Relaxed structures from a DFT study of the aqueous equilibrium [La(H2O)9]³⁺ + C4H4O6²⁻ ⇌ [La(C4H4O6)(H2O)7]⁺ + 2 H2O; ligand, in any protonation state: L-tartrate

They can include metastable forms and fragments. Learned potentials proposed many of the starting structures.

A dissolved species (4 C, 20 H, 1 La and 14 O atoms, charge +1, singlet), relaxed in B3LYP-D4 in a continuum of water:
39
pbc="F F F"
La 0.977 1.105 0.554
O 0.265 -2.125 -1.869
C -0.849 -2.708 -2.054
O -1.232 -3.225 -3.124
C -1.815 -2.775 -0.857
O -2.605 -3.953 -0.908
C -2.758 -1.546 -0.807
O -3.576 -1.623 0.352
C -1.982 -0.224 -0.765
O -1.373 0.054 0.311
O -1.975 0.489 -1.798
H -1.238 -2.804 0.079
H -3.38 -1.554 -1.717
O -0.537 2.632 -1.014
O 1.324 0.362 -1.958
O 2.517 1.21 2.716
O 1.345 -1.52 0.506
O -0.205 0.048 2.747
O -0.121 2.975 2.093
O 3.569 0.631 -0.006
O 2.26 3.338 -0.051
H -2.77 -4.136 -1.851
H -4.02 -2.487 0.338
H -1.107 1.925 -1.425
H -0.058 3.047 -1.748
H 0.887 0.959 -2.584
H 0.891 -0.516 -2.086
H 3.334 1.726 2.635
H 2.078 1.555 3.509
H 0.858 -1.944 1.228
H 0.898 -1.83 -0.329
H 0.253 -0.681 3.193
H -0.949 -0.362 2.27
H -0.667 2.561 2.781
H -0.719 3.578 1.623
H 3.928 -0.127 0.482
H 3.571 0.352 -0.936
H 1.821 4.173 0.174
H 3.162 3.421 0.297

A dissolved species (4 C, 18 H, 1 La and 13 O atoms, charge +1, singlet), relaxed in B3LYP-D4 in a continuum of water:
36
pbc="F F F"
La -1.073 0.373 -0.063
O 1.396 0.393 -0.92
C 2.118 -0.638 -1.066
O 1.906 -1.563 -1.888
C 3.317 -0.798 -0.123
O 4.3 -1.644 -0.69
C 2.882 -1.357 1.268
O 3.977 -1.316 2.163
C 1.679 -0.586 1.828
O 0.527 -0.945 1.441
O 1.918 0.378 2.595
H 3.771 0.19 0.044
H 2.598 -2.41 1.13
O -0.802 -1.658 -1.804
O -0.025 2.069 1.698
O -3.486 0.195 -1.164
O -2.296 -1.89 0.675
O -0.751 1.33 -2.56
O -2.031 2.853 -0.333
O -2.746 0.754 1.986
H 3.826 -2.27 -1.267
H 3.951 -0.446 2.599
H -1.237 -1.47 -2.649
H 0.169 -1.686 -2.003
H 0.403 2.842 1.299
H 0.699 1.567 2.15
H -3.723 -0.692 -1.478
H -3.663 0.784 -1.913
H -2.193 -2.477 -0.092
H -3.252 -1.834 0.827
H 0.214 1.202 -2.603
H -0.885 2.285 -2.663
H -2.65 2.984 -1.068
H -2.497 3.183 0.451
H -3.691 0.676 1.781
H -2.651 1.62 2.415

A dissolved species (4 C, 16 H, 1 La and 12 O atoms, charge +1, singlet), relaxed in B3LYP-D4 in a continuum of water:
33
pbc="F F F"
La -1.246 0.205 0.142
O 0.976 0.562 -1.059
C 1.818 -0.341 -1.351
O 1.637 -1.255 -2.19
C 3.139 -0.353 -0.57
O 4.173 -0.95 -1.329
C 2.991 -1.1 0.793
O 4.172 -0.937 1.555
C 1.761 -0.619 1.575
O 0.635 -1.098 1.238
O 1.941 0.249 2.461
H 3.434 0.684 -0.352
H 2.872 -2.171 0.572
O -0.957 -1.84 -1.541
O -0.434 1.594 2.243
O -3.145 0.444 -1.697
O -2.813 -1.689 1.031
O -1.181 2.685 -0.773
O -3.324 1.361 1.306
H 3.757 -1.642 -1.875
H 4.028 -0.163 2.13
H -1.591 -1.823 -2.274
H -0.067 -1.709 -1.953
H 0.451 1.215 2.474
H -0.289 2.54 2.092
H -3.628 -0.368 -1.919
H -2.843 0.798 -2.549
H -3.727 -1.454 1.255
H -2.871 -2.518 0.53
H -0.532 2.834 -1.479
H -2.012 3.058 -1.107
H -4.023 1.701 0.725
H -3.1 2.098 1.896

A dissolved species (4 C, 12 H, 1 La and 10 O atoms, charge +1, singlet), relaxed in B3LYP-D4 in a continuum of water:
27
pbc="F F F"
La 0.034 0.833 0.956
O 1.639 -0.667 -0.252
C 1.303 -1.608 -1.047
O 2.072 -2.469 -1.511
C -0.194 -1.682 -1.418
O -0.822 -0.411 -1.242
C -0.973 -2.705 -0.555
O -0.694 -4.014 -0.996
C -0.722 -2.587 0.966
O -0.822 -1.431 1.492
O -0.465 -3.639 1.579
H -0.289 -2.005 -2.465
H -2.042 -2.468 -0.709
O 0.675 2.304 -1.112
O 2.407 1.544 1.813
O -0.217 3.246 2.019
O -2.363 1.665 0.344
H -0.601 0.164 -1.992
H -0.491 -4.523 -0.186
H 0.833 3.245 -0.932
H 1.459 2.003 -1.599
H 3.158 1.134 1.356
H 2.626 2.488 1.875
H 0.588 3.77 2.156
H -0.857 3.857 1.622
H -2.528 2.622 0.334
H -2.712 1.333 -0.498

A dissolved species (4 C, 16 H, 1 La and 12 O atoms, charge +1, singlet), relaxed in B3LYP-D4 in a continuum of water:
33
pbc="F F F"
La 0.052 -0.551 -0.653
O -1.718 1.282 -0.87
C -1.793 2.224 -0.015
O -2.769 2.975 0.162
C -0.56 2.393 0.904
O 0.62 1.907 0.258
C -0.742 1.545 2.163
O -0.968 0.193 1.754
C 0.491 1.63 3.097
O 1.094 0.539 3.322
O 0.777 2.751 3.564
H -0.449 3.449 1.185
H -1.616 1.922 2.719
O 0.802 -2.676 -2.06
O -2.25 -1.744 -1.186
O 2.324 0.184 -1.772
O -0.359 -2.71 0.852
O -0.305 -0.017 -3.243
O 1.97 -0.855 1.135
H 0.869 2.503 -0.465
H -0.48 -0.366 2.39
H 0.972 -3.474 -1.535
H 1.592 -2.561 -2.611
H -2.858 -1.219 -1.729
H -2.196 -2.607 -1.626
H 2.354 0.109 -2.739
H 3.148 -0.219 -1.457
H 0.231 -2.731 1.622
H -1.256 -2.779 1.217
H -1.084 0.539 -3.4
H -0.429 -0.793 -3.811
H 1.708 -0.359 1.952
H 2.829 -0.487 0.876

A dissolved species (4 C, 14 H, 1 La and 11 O atoms, charge +1, singlet), relaxed in B3LYP-D4 in a continuum of water:
30
pbc="F F F"
La 0.852 0.374 -0.358
O 0.515 -0.392 2.029
C -0.474 -1.086 2.44
O -0.752 -1.316 3.63
C -1.418 -1.636 1.355
O -0.671 -1.731 0.145
C -2.673 -0.743 1.153
O -3.605 -0.984 2.183
C -2.37 0.768 1.046
O -1.479 1.137 0.219
O -3.043 1.527 1.771
H -1.773 -2.633 1.659
H -3.103 -1.043 0.178
O -0.379 -0.145 -2.617
O 2.884 1.417 0.956
O 2.718 0.825 -2.197
O 2.164 -1.849 -0.851
O 0.646 2.892 -1.078
H 1.608 -2.642 -0.783
H 2.957 1.754 -2.339
H -1.322 0.081 -2.643
H -0.257 3.247 -1.101
H 3.745 1.424 0.509
H -3.853 -0.099 2.517
H 3.054 1.045 1.836
H 2.64 -1.937 -1.692
H 3.563 0.364 -2.073
H -1.235 -2.06 -0.574
H 0 0.251 -3.418
H 1.062 3.189 -1.902

A dissolved species (4 C, 20 H, 1 La and 14 O atoms, charge +1, singlet), relaxed in B3LYP-D4 in a continuum of water:
39
pbc="F F F"
La -0.107 -0.294 -0.735
O 2.489 2.222 1.689
C 1.71 1.992 2.663
O 1.468 2.765 3.613
C 1.033 0.6 2.689
O 1.43 -0.177 1.56
C -0.483 0.704 2.711
O -0.879 1.231 1.441
C -1.226 -0.627 2.993
O -0.608 -1.563 3.554
O -2.435 -0.661 2.621
H 1.358 0.105 3.619
H -0.768 1.401 3.517
O -1.352 1.982 -1.371
O 1.479 1.825 -0.777
O -1.984 -0.52 -2.937
O -2.589 -0.901 -0.069
O 2.294 -1.434 -1.029
O -0.268 -2.529 -2.238
O 0.957 0.151 -3.158
O -0.193 -2.557 0.735
H 2.258 0.226 1.239
H -1.846 1.303 1.427
H -0.631 2.634 -1.381
H -1.712 1.986 -2.271
H 2.213 1.761 -1.407
H 1.896 2.001 0.106
H -1.86 0.079 -3.689
H -2.935 -0.502 -2.752
H -2.638 -0.82 0.917
H -3.239 -0.269 -0.412
H 2.964 -1.333 -0.336
H 2.707 -1.089 -1.837
H -0.913 -2.182 -2.884
H 0.528 -2.74 -2.748
H 0.519 -0.33 -3.879
H 0.958 1.08 -3.439
H 0.584 -3.108 0.553
H -0.179 -2.412 1.7

A dissolved species (4 C, 16 H, 1 La and 12 O atoms, charge +1, singlet), relaxed in B3LYP-D4 in a continuum of water:
33
pbc="F F F"
La 0.02 -0.599 -0.563
O -1.779 1.21 -0.815
C -1.824 2.208 -0.027
O -2.79 2.979 0.123
C -0.568 2.427 0.848
O 0.594 1.899 0.203
C -0.72 1.653 2.157
O -0.956 0.283 1.824
C 0.532 1.797 3.057
O 1.147 0.726 3.338
O 0.821 2.946 3.449
H -0.446 3.497 1.064
H -1.581 2.061 2.71
O 0.761 -2.707 -1.991
O -2.244 -1.753 -1.362
O 2.37 0.047 -1.589
O -0.576 -2.664 0.978
O -0.179 0.151 -3.102
O 1.88 -0.896 1.275
H 0.83 2.452 -0.559
H -0.494 -0.252 2.496
H 0.709 -3.563 -1.535
H 1.66 -2.67 -2.356
H -2.884 -1.096 -1.68
H -2.154 -2.39 -2.089
H 2.393 0.084 -2.558
H 3.154 -0.463 -1.332
H 0.172 -3.108 1.409
H -1.111 -3.374 0.592
H -1 0.643 -3.261
H -0.181 -0.566 -3.756
H 1.666 -0.312 2.048
H 2.777 -0.649 1.004

A dissolved species (4 C, 18 H, 1 La and 13 O atoms, charge +1, singlet), relaxed in B3LYP-D4 in a continuum of water:
36
pbc="F F F"
La 0.126 -0.322 -1.406
O -1.538 -1.455 1.707
C -0.627 -0.906 2.382
O 0.517 -1.408 2.59
C -0.883 0.481 3.012
O -2.021 1.132 2.488
C 0.378 1.373 2.905
O 1.416 0.917 3.749
C 0.841 1.52 1.438
O -0.045 1.294 0.549
O 2.024 1.842 1.193
H -1.071 0.314 4.085
H 0.095 2.382 3.25
O -0.643 -2.703 -0.534
O 1.73 -1.291 -3.249
O 2.314 1.161 -1.419
O -2.423 -0.239 -0.604
O 1.906 -1.358 0.233
O -1.349 -1.127 -3.435
O -0.559 1.882 -2.669
H -1.802 1.341 1.561
H 1.522 -0.033 3.535
H -0.988 -2.452 0.362
H -1.406 -3.061 -1.012
H 1.564 -2.188 -3.579
H 2.681 -1.257 -3.059
H 2.289 1.923 -2.018
H 2.307 1.539 -0.498
H -2.303 -0.576 0.315
H -2.775 0.659 -0.507
H 1.467 -1.472 1.112
H 2.628 -0.73 0.395
H -2.303 -0.972 -3.34
H -1.123 -0.799 -4.319
H -1.443 1.892 -3.068
H -0.505 2.698 -2.146

A dissolved species (4 C, 16 H, 1 La and 12 O atoms, charge +1, singlet), relaxed in B3LYP-D4 in a continuum of water:
33
pbc="F F F"
La 0.665 0.752 0.858
O 0.27 -1.613 0.043
C 0.194 -1.991 -1.167
O 1.146 -2.001 -1.981
C -1.189 -2.402 -1.686
O -1.094 -3.337 -2.744
C -1.997 -1.162 -2.174
O -3.306 -1.56 -2.534
C -2.056 -0.08 -1.092
O -1.046 0.691 -1.03
O -3.031 -0.044 -0.309
H -1.755 -2.878 -0.872
H -1.465 -0.742 -3.045
O 3.141 1.48 1.5
O -1.736 0.847 1.907
O 1.253 -0.84 2.871
O 2.358 0.342 -1.163
O 0.677 2.28 3.024
O 0.844 3.15 -0.203
H -0.322 -3.085 -3.282
H -3.229 -2.263 -3.199
H 3.763 1.142 0.836
H 3.486 1.17 2.353
H -1.92 0.297 2.684
H -2.359 0.544 1.195
H 0.858 -1.726 2.849
H 1.066 -0.497 3.76
H 2.071 -0.516 -1.564
H 2.296 0.996 -1.876
H 1.389 2.934 3.105
H -0.141 2.764 3.218
H 1.115 3.877 0.379
H 0.053 3.471 -0.664

A dissolved species (4 C, 16 H, 1 La and 12 O atoms, charge +1, singlet), relaxed in B3LYP-D4 in a continuum of water:
33
pbc="F F F"
La 0.677 0.75 0.852
O 0.216 -1.617 0.067
C 0.113 -2.014 -1.134
O 1.054 -2.067 -1.96
C -1.289 -2.39 -1.629
O -1.237 -3.358 -2.661
C -2.055 -1.136 -2.146
O -3.376 -1.498 -2.496
C -2.077 -0.027 -1.088
O -1.038 0.706 -1.037
O -3.054 0.062 -0.311
H -1.864 -2.823 -0.798
H -1.509 -0.754 -3.026
O 3.143 1.458 1.51
O -1.737 0.924 1.899
O 1.074 -0.894 2.87
O 2.336 0.24 -1.167
O 0.69 2.303 3
O 0.888 3.119 -0.263
H -0.466 -3.144 -3.218
H -3.322 -2.226 -3.136
H 3.844 1.054 0.974
H 3.426 1.345 2.431
H -2.364 0.639 1.184
H -1.928 0.365 2.667
H 1.619 -0.573 3.606
H 1.435 -1.765 2.642
H 2.018 -0.611 -1.559
H 2.311 0.886 -1.89
H 1.345 3.018 3.036
H -0.16 2.725 3.199
H 1.196 3.854 0.291
H 0.09 3.449 -0.706

A dissolved species (4 C, 20 H, 1 La and 14 O atoms, charge +1, singlet), relaxed in B3LYP-D4 in a continuum of water:
39
pbc="F F F"
La -0.104 0.426 -1.42
O 2.346 -0.499 2.181
C 1.342 0.085 2.671
O 0.954 1.252 2.399
C 0.481 -0.713 3.665
O 1.271 -1.547 4.496
C -0.595 -1.568 2.934
O -1.616 -1.959 3.835
C -1.207 -0.815 1.746
O -0.551 -0.905 0.665
O -2.255 -0.147 1.904
H -0.046 -0.006 4.321
H -0.081 -2.454 2.525
O 1.009 2.333 -0.004
O -2.436 -0.802 -1.798
O 1.823 1.606 -2.873
O 2.272 -0.481 -0.539
O -2.003 1.691 -0.054
O -1.124 2.531 -2.699
O 0.486 -2.149 -2.015
O -0.376 -0.127 -4.014
H 1.944 -1.964 3.931
H -1.213 -2.493 4.538
H 1.093 1.954 0.919
H 1.913 2.537 -0.284
H -2.995 -0.455 -2.511
H -2.997 -0.788 -1.006
H 2.681 1.761 -2.448
H 2.029 1.151 -3.704
H 2.366 -0.444 0.448
H 3.028 0.011 -0.89
H -1.671 2.501 0.362
H -2.207 1.07 0.696
H -1.001 2.586 -3.659
H -2.07 2.683 -2.551
H 1.278 -2.266 -1.463
H -0.155 -2.796 -1.682
H -1.137 0.282 -4.455
H -0.475 -1.08 -4.164

A dissolved species (4 C, 16 H, 1 La and 12 O atoms, charge +1, singlet), relaxed in B3LYP-D4 in a continuum of water:
33
pbc="F F F"
La -1.25 0.2 0.146
O 0.962 0.556 -1.068
C 1.804 -0.346 -1.362
O 1.621 -1.262 -2.198
C 3.129 -0.352 -0.588
O 4.161 -0.947 -1.353
C 2.991 -1.098 0.777
O 4.175 -0.93 1.532
C 1.763 -0.622 1.564
O 0.637 -1.103 1.23
O 1.944 0.244 2.452
H 3.422 0.686 -0.373
H 2.875 -2.17 0.557
O -0.969 -1.851 -1.532
O -0.446 1.57 2.263
O -3.136 0.451 -1.705
O -2.812 -1.686 1.067
O -1.165 2.687 -0.751
O -3.339 1.382 1.264
H 3.744 -1.642 -1.893
H 4.03 -0.158 2.109
H -1.606 -1.833 -2.262
H -0.082 -1.72 -1.949
H 0.445 1.196 2.485
H -0.309 2.52 2.124
H -3.608 -0.362 -1.946
H -2.831 0.824 -2.548
H -3.741 -1.466 1.245
H -2.828 -2.541 0.611
H -0.521 2.834 -1.462
H -1.996 3.07 -1.075
H -3.941 1.858 0.67
H -3.124 2.013 1.969

A dissolved species with 12 outer waters (4 C, 42 H, 1 La and 25 O atoms, charge +1, singlet), relaxed in B3LYP-D4 in a continuum of water:
72
pbc="F F F"
La 0.296 -0.469 0.361
O 2.88 -0.297 -0.101
C 3.686 -1.248 -0.274
O 3.68 -2.04 -1.259
C 4.741 -1.5 0.811
O 5.787 -2.316 0.321
C 4.118 -2.144 2.085
O 5.086 -2.195 3.118
C 2.873 -1.367 2.532
O 1.756 -1.73 2.06
O 3.057 -0.387 3.297
H 5.163 -0.527 1.109
H 3.836 -3.178 1.843
O 0.934 -2.483 -1.352
O 1.314 1.334 2.112
O -2.084 -0.662 -0.811
O -0.93 -2.73 1.076
O 0.634 0.504 -2.107
O -0.784 1.954 0.094
O -1.308 -0.327 2.486
H 5.42 -2.794 -0.445
H 5.07 -1.331 3.566
H 0.566 -2.227 -2.234
H 1.911 -2.441 -1.445
H 1.726 2.062 1.605
H 2.024 0.854 2.606
H -2.304 -1.486 -1.311
H -2.211 0.088 -1.439
H -0.992 -3.472 0.434
H -1.824 -2.601 1.424
H 1.445 0.149 -2.547
H 0.689 1.478 -2.254
H -1.28 1.997 -0.756
H -1.437 2.229 0.785
H -2.229 -0.209 2.177
H -1.143 0.44 3.076
O -0.771 -4.539 -0.98
H 0.036 -4.008 -1.184
H -0.509 -5.471 -0.974
O -2.444 1.725 -2.077
H -2.418 2.004 -3.004
H -3.334 1.978 -1.714
O -4.739 2.202 -0.737
H -4.61 3.069 -0.286
H -4.529 1.537 -0.048
O -2.527 -2.91 -2.295
H -2.033 -3.656 -1.882
H -3.403 -3.25 -2.531
O -2.638 2.66 1.974
H -3.148 1.832 1.87
H -2.072 2.539 2.768
O 1.112 3.184 -2.553
H 1.33 3.428 -1.625
H 0.34 3.725 -2.778
O -0.406 -1.638 -3.624
H -0.347 -0.747 -3.224
H -1.255 -2.014 -3.308
O 2.85 -0.489 -3.404
H 3.18 -1.113 -2.717
H 2.556 -1.053 -4.135
O -3.778 0.196 1.128
H -4.484 -0.428 1.352
H -3.254 -0.222 0.396
O -0.675 2.05 3.8
H 0.159 1.928 3.28
H -0.417 2.145 4.729
O -4.177 4.535 0.704
H -3.613 5.146 0.207
H -3.556 4.002 1.253
O 1.478 3.426 0.198
H 0.584 2.995 0.192
H 1.342 4.304 0.584

A dissolved species with 12 outer waters (4 C, 42 H, 1 La and 25 O atoms, charge +1, singlet), relaxed in B3LYP-D4 in a continuum of water:
72
pbc="F F F"
La -0.275 -0.445 0.966
O 2.314 -0.17 0.626
C 3.173 -1.051 0.338
O 3.243 -1.655 -0.763
C 4.195 -1.417 1.419
O 5.265 -2.162 0.873
C 3.553 -2.2 2.603
O 4.5 -2.34 3.647
C 2.279 -1.502 3.1
O 1.181 -1.843 2.572
O 2.419 -0.605 3.969
H 4.592 -0.475 1.831
H 3.3 -3.209 2.247
O 0.544 -2.213 -1.016
O 0.786 1.257 2.834
O -2.648 -0.611 -0.248
O -1.416 -2.814 1.446
O 0.016 0.782 -1.336
O -1.392 1.961 0.995
O -1.798 -0.414 3.121
H 4.945 -2.512 0.02
H 4.468 -1.521 4.173
H 0.218 -1.892 -1.882
H 1.521 -2.108 -1.056
H 1.368 1.898 2.395
H 1.385 0.677 3.37
H -2.755 -1.29 -0.958
H -2.964 0.246 -0.616
H -1.39 -3.459 0.705
H -2.362 -2.688 1.653
H 0.908 0.759 -1.757
H -0.46 1.558 -1.72
H -2.164 2.06 0.39
H -1.685 2.23 1.889
H -2.691 -0.753 2.896
H -1.921 0.49 3.48
O -1.084 1.187 -4.966
H -1.865 1.133 -5.538
H -1.054 0.327 -4.484
O -1.133 -4.31 -0.861
H -0.331 -3.748 -0.989
H -0.86 -5.23 -0.996
O 2.49 0.496 -2.496
H 2.777 -0.323 -2.036
H 2.458 0.269 -3.438
O -2.816 -2.576 -2.155
H -2.33 -3.345 -1.772
H -3.663 -2.916 -2.48
O -1.557 2.27 3.751
H -1.652 2.897 4.483
H -0.595 2.075 3.657
O 2.895 2.368 -0.282
H 2.732 1.516 0.178
H 2.859 2.1 -1.218
O -3.284 1.938 -0.968
H -4.14 2.384 -1.034
H -2.703 2.299 -1.688
O -0.803 -1.013 -3.265
H -1.607 -1.519 -3.016
H -0.679 -0.35 -2.547
O 0.041 4.924 -2.061
H 0.244 4.582 -1.149
H -0.466 5.738 -1.923
O -1.384 2.691 -2.67
H -0.905 3.554 -2.608
H -1.273 2.316 -3.575
O -3.94 -1.638 1.909
H -4.904 -1.722 1.933
H -3.705 -1.198 1.056
O 0.628 3.815 0.354
H 1.431 3.284 0.133
H -0.071 3.153 0.554

A dissolved species with 12 outer waters (4 C, 40 H, 1 La and 24 O atoms, charge +1, singlet), relaxed in B3LYP-D4 in a continuum of water:
69
pbc="F F F"
La -0.043 0.129 0.193
O 2.405 0.636 -0.414
C 3.303 -0.17 -0.782
O 3.339 -0.757 -1.897
C 4.421 -0.504 0.214
O 5.591 -0.923 -0.462
C 3.982 -1.601 1.234
O 4.994 -1.774 2.208
C 2.642 -1.248 1.891
O 1.587 -1.529 1.25
O 2.681 -0.658 2.998
H 4.663 0.403 0.787
H 3.873 -2.547 0.684
O 0.616 -1.482 -1.797
O 0.558 1.019 2.608
O -1.697 0.764 -1.817
O -1.364 -2.057 0.687
O 0.241 2.668 -0.605
O -2.422 0.874 1.149
H 5.297 -1.359 -1.282
H 4.773 -1.177 2.946
H 0.079 -1.519 -2.631
H 1.546 -1.306 -2.053
H 1.306 0.446 2.912
H 0.857 1.959 2.743
H -2.289 0.071 -2.187
H -1.111 1.087 -2.54
H -2.288 -1.955 0.357
H -0.966 -2.846 0.242
H 0.348 2.542 -1.581
H -0.65 3.068 -0.509
H -2.625 1.77 0.805
H -2.399 0.919 2.133
O 2.385 0.582 -4.099
H 2.136 -0.109 -4.731
H 2.728 0.095 -3.311
O -3.374 -1.319 -2.528
H -3.667 -1.403 -1.588
H -4.17 -1.1 -3.035
O 2.256 4.147 0.498
H 1.531 3.667 0.025
H 2.165 5.074 0.233
O -4.733 -2.496 2.436
H -5.365 -2.01 2.988
H -3.852 -2.367 2.874
O -1.836 0.596 3.795
H -0.901 0.783 3.525
H -2.011 1.134 4.582
O -1 -1.777 -3.936
H -0.968 -1.038 -4.563
H -1.87 -1.687 -3.488
O 0.073 -3.928 -0.663
H 0.382 -3.141 -1.173
H -0.394 -4.48 -1.307
O -2.17 -2.145 3.367
H -1.777 -2.18 2.466
H -2.074 -1.202 3.628
O 0.251 2.007 -3.269
H 0.082 2.691 -3.934
H 1.03 1.485 -3.604
O -3.926 -1.229 0.134
H -4.346 -1.681 0.906
H -3.533 -0.402 0.499
O 1.42 3.536 3.012
H 1.738 3.849 2.126
H 0.704 4.141 3.255
O -2.529 3.035 -0.533
H -3.189 3.642 -0.9
H -2.445 2.287 -1.171

A dissolved species with 12 outer waters (4 C, 40 H, 1 La and 24 O atoms, charge +1, singlet), relaxed in B3LYP-D4 in a continuum of water:
69
pbc="F F F"
La -0.634 -0.257 0.58
O 1.83 0.056 -0.095
C 2.686 -0.859 -0.327
O 2.684 -1.6 -1.332
C 3.772 -1.085 0.729
O 4.997 -1.454 0.11
C 3.339 -2.164 1.762
O 4.323 -2.292 2.768
C 1.974 -1.807 2.374
O 0.945 -2.016 1.67
O 1.986 -1.281 3.514
H 3.959 -0.146 1.267
H 3.252 -3.125 1.231
O -0.025 -2.141 -1.238
O -0.014 0.51 3.006
O -2.329 0.204 -1.421
O -2.356 -2.221 0.843
O -0.315 2.265 -0.098
O -2.707 0.892 1.759
H 4.807 -2.162 -0.53
H 4.007 -1.758 3.522
H -0.497 -2.162 -2.109
H 0.929 -2.022 -1.447
H 0.715 -0.061 3.345
H 0.334 1.427 2.956
H -2.822 -0.629 -1.612
H -1.858 0.433 -2.262
H -2.849 -2.119 1.694
H -1.887 -3.09 0.841
H 0.223 2.294 -0.92
H -1.087 2.876 -0.236
H -3.372 1.204 1.104
H -2.492 1.693 2.307
O 5.673 0.804 -1.44
H 6.478 0.612 -1.943
H 5.488 -0.019 -0.933
O -0.872 0.611 -3.678
H -0.036 0.973 -3.279
H -1.157 1.258 -4.341
O 1.24 1.558 -2.296
H 2.135 1.841 -2.605
H 1.436 0.898 -1.59
O -2.42 3.941 -0.335
H -2.43 4.432 -1.17
H -3.175 3.309 -0.398
O 3.827 2.158 -3.009
H 4.455 1.654 -2.436
H 4.063 3.088 -2.877
O -0.751 -4.347 0.25
H -0.392 -3.661 -0.364
H -1.191 -4.994 -0.321
O -3.56 -1.346 3.113
H -4.526 -1.384 3.171
H -3.355 -0.46 2.726
O -4.166 1.847 -0.369
H -3.592 1.247 -0.913
H -5.077 1.718 -0.672
O -3.534 -2.243 -1.642
H -4.502 -2.28 -1.645
H -3.255 -2.347 -0.701
O 0.517 3.131 2.35
H 1.236 3.776 2.41
H 0.386 2.929 1.392
O -2.123 3.158 3.147
H -1.162 3.273 2.96
H -2.182 3.04 4.107
O -1.424 -2.158 -3.576
H -1.295 -1.202 -3.753
H -2.274 -2.219 -3.096
